Relaxed surfaces of K3Pd8Hg (R3m)

Miller indices refer to the conventional cell with roughly a = 5.7 Å, c = 27.4 Å. A slab's termination, or an adsorbate's site, needn't be the most stable one. Unless it was free, the lattice is the bulk crystal's, which may come from another functional.

A (0001) slab (4 Hg, 12 K and 32 Pd atoms), relaxed in r2SCAN+rVV10 with the first 30 atoms held:
48
Lattice="5.4979 0 0 0 9.5226 0 0 0 33.381" pbc="T T F"
Hg 0 0 12.225
K 2.749 1.587 12.216
Pd 0 3.174 12.181
Hg 2.749 4.761 12.225
K 0 6.348 12.216
Pd 2.749 7.936 12.181
Pd 0 1.603 14.442
Pd 1.361 3.96 14.442
Pd 4.137 3.96 14.442
Pd 2.749 6.365 14.442
Pd 1.388 8.721 14.442
Pd 4.109 8.721 14.442
K 2.749 1.587 16.003
K 0 6.348 16.003
Pd 0 3.174 16.69
Pd 2.749 7.936 16.69
K 0 0 17.312
K 2.749 4.761 17.312
Pd 2.749 0.01 18.898
Pd 1.383 2.376 18.898
Pd 4.115 2.376 18.898
Pd 0 4.771 18.898
Pd 1.366 7.137 18.898
Pd 4.132 7.137 18.898
K 0 0 21.126
Pd 2.749 1.587 21.091
Hg 0 3.174 21.136
K 2.749 4.761 21.126
Pd 0 6.348 21.091
Hg 2.749 7.936 21.136
Pd 0 9.516 7.948
K 2.749 1.674 8.132
K 0 6.289 8.165
Pd 0 1.636 10.002
Pd 1.37 3.982 9.998
Pd 4.127 3.982 9.998
Pd 2.749 6.337 10.001
Pd 1.401 8.703 10.003
Pd 4.097 8.703 10.003
Pd 1.364 2.399 23.344
Pd 4.133 2.399 23.344
Pd 0 4.793 23.324
Pd 1.359 7.121 23.321
Pd 4.138 7.121 23.321
Pd 2.749 9.499 23.346
K 2.749 4.823 25.162
K 0 9.441 25.201
Pd 2.749 1.6 25.429

A (0001) slab (2 Hg, 6 K and 16 Pd atoms), relaxed in r2SCAN+rVV10 with the first 12 atoms held:
24
Lattice="5.4979 0 0 -2.7489 4.7613 0 0 0 32.693" pbc="T T F"
Hg 0 0 12.225
K 2.749 1.587 12.216
Pd 0 3.174 12.181
Pd 0 1.603 14.442
Pd -1.361 3.96 14.442
Pd 1.361 3.96 14.442
K 2.749 1.587 16.003
Pd 0 3.174 16.69
K 0 0 17.312
Pd 2.749 0.01 18.898
Pd 1.383 2.376 18.898
Pd 4.115 2.376 18.898
Pd 0 0 7.963
K 2.749 1.587 8.057
Pd 0 1.616 10.012
Pd -1.349 3.953 10.012
Pd 1.349 3.953 10.012
K 0 0 21.138
Pd 2.749 1.587 21.1
Hg 0 3.174 21.126
Pd 2.749 0.014 23.327
Pd 1.387 2.374 23.327
Pd 4.111 2.374 23.327
K 0 0 25.072

A (10-11) slab (6 Hg, 18 K and 48 Pd atoms), relaxed in r2SCAN+rVV10 with the first 30 atoms held:
72
Lattice="9.459 0 0 3.1956 10.5212 0 0 0 29.6226" pbc="T T F"
Pd 4.493 4.381 12.061
Pd 6.091 9.642 12.061
K 1.599 2.387 12.468
K 3.197 7.648 12.468
Pd 8.159 0.395 12.848
Pd 9.757 5.655 12.848
K 7.466 3.478 13.136
K 9.064 8.739 13.136
Hg 2.674 4.934 14.028
Hg 4.271 10.194 14.028
Pd 3.703 0.326 14.429
Pd 4.493 2.93 14.429
Pd 5.3 5.587 14.429
Pd 6.091 8.191 14.429
Pd 6.347 0.945 14.808
Pd 7.945 6.206 14.808
Pd 8.963 1.596 15.207
Pd 9.757 4.21 15.207
Pd 10.561 6.857 15.207
Pd 11.355 9.47 15.207
Pd 2.099 2.235 15.599
Pd 3.697 7.496 15.599
K 6.765 3.691 16.491
K 8.362 8.952 16.491
Pd 4.493 1.508 16.749
Pd 6.091 6.769 16.749
K 3.197 4.775 17.155
K 4.795 10.035 17.155
Pd 9.757 2.782 17.536
Pd 11.355 8.043 17.536
K 3.297 10.487 7.802
K 5.601 1.166 8.124
K 7.386 6.375 8.128
Pd 8.19 3.208 8.296
Pd 9.806 8.561 8.297
Hg 1.202 2.759 9.245
Hg 2.662 7.567 9.266
Pd 2.825 0.581 9.792
Pd 3.759 3.191 9.798
Pd 4.564 5.773 9.778
Pd 5.244 8.456 9.777
Pd 6.359 3.798 10.113
Pd 7.891 9.107 10.068
Pd 8.196 1.796 10.525
Pd 8.941 4.494 10.543
Pd 9.706 7.091 10.542
Pd 10.574 9.734 10.525
Pd 2.087 5.124 10.83
Pd 3.691 10.347 10.958
K 5.196 1.279 11.777
K 6.773 6.575 11.786
K 7.466 0.609 17.831
K 9.071 5.859 17.833
Hg 2.678 2.07 18.746
Pd 4.523 0.083 19.072
Pd 5.319 2.673 19.073
Pd 6.153 5.306 19.057
Hg 4.333 7.293 19.068
Pd 6.949 7.946 19.055
Pd 9.555 8.605 19.543
Pd 7.963 3.31 19.563
Pd 9.759 1.332 19.875
Pd 10.544 3.991 19.888
Pd 11.306 6.6 19.874
Pd 12.134 9.269 19.859
Pd 3.669 4.638 20.094
Pd 5.27 9.876 20.099
Pd 5.978 3.889 21.278
Pd 7.603 9.22 21.275
K 6.984 0.744 21.534
K 8.392 6.073 21.521
K 3.046 1.947 21.95

A (01-12) slab (3 Hg, 9 K and 24 Pd atoms), relaxed in r2SCAN+rVV10 with the first 12 atoms held:
36
Lattice="5.4979 0 0 0 9.459 0 0 0 28.477" pbc="T T F"
K 2.749 1.971 12.265
Pd 1.383 4.964 12.494
Pd 4.115 4.964 12.494
Hg 0 7.339 12.493
Pd 2.749 6.765 13.973
Pd 1.388 9.159 13.992
Pd 4.109 9.159 13.992
K 0 2.673 14.2
Pd 2.749 4.17 14.723
Pd 2.749 1.554 15.486
K 0 6.265 15.48
Pd 2.749 8.368 16.212
K 0 3.387 7.43
Hg 2.749 8.981 8.027
Pd 1.369 6.606 8.09
Pd 4.129 6.606 8.09
Pd 0 8.467 9.37
Pd 1.366 1.312 9.55
Pd 4.132 1.312 9.55
K 2.749 4.265 9.653
Pd 0 5.781 10.249
Pd 0 3.169 10.968
K 2.749 7.871 10.986
Pd 0 0.506 11.75
K 0 0.417 16.703
Pd 1.383 3.347 16.986
Pd 4.115 3.347 16.986
Hg 2.749 5.698 17.035
Pd 0 5.198 18.416
Pd 1.392 7.605 18.384
Pd 4.106 7.605 18.384
K 2.749 1.075 19.13
Pd 0 2.591 19.113
Pd 0 9.446 19.751
K 2.749 4.971 20.281
Pd 0 6.923 20.489

A (11-20) slab (4 Hg, 12 K and 32 Pd atoms), relaxed in r2SCAN+rVV10:
48
Lattice="9.459 0 0 -3.1956 8.9704 0 0 0 26.5729" pbc="T T F"
Pd 6.629 1.24 7.907
Pd -0.411 7.694 7.994
K 4.234 3.123 8.817
K 1.997 5.802 8.796
K 7.805 4.521 8.885
Hg -0.423 1.416 9.07
Pd 4.176 8.145 9.343
Pd 1.565 8.945 9.269
Pd 2.14 0.795 9.403
Pd 6.746 7.556 9.394
Pd 4.94 5.951 10.523
Pd 6.583 1.492 10.578
Pd 1.269 3.011 10.551
Pd -0.257 7.481 10.615
Pd 8.332 3.06 11.842
Pd 5.734 3.716 11.836
Pd 3.139 4.486 11.814
Hg -2.113 5.943 11.817
Pd 0.537 5.236 11.87
K -0.013 0.047 11.983
K 3.612 1.294 11.984
K 2.666 7.689 11.984
Pd 1.25 2.992 13.245
Pd 6.597 1.515 13.294
Pd 4.999 6 13.279
Pd -0.347 7.477 13.328
K 4.264 3.204 14.589
K -1.611 4.533 14.59
K 2.014 5.779 14.589
Pd 2.134 0.751 14.703
Pd 6.734 7.545 14.731
Pd 4.136 8.201 14.737
Pd 4.737 0 14.759
Hg -0.516 1.457 14.756
Pd 6.538 1.466 16.05
Pd 1.341 2.996 15.958
Pd 4.985 5.977 15.995
Pd -0.329 7.496 16.022
Pd 8.344 3.071 17.179
Pd 5.774 3.66 17.23
Pd 0.542 5.28 17.17
Pd 3.162 4.46 17.304
Hg -2.021 5.901 17.503
K 9.402 0.036 17.688
K 3.595 1.317 17.777
K 2.636 7.608 17.756
Pd 1.187 3.209 18.579
Pd 5.031 5.725 18.666
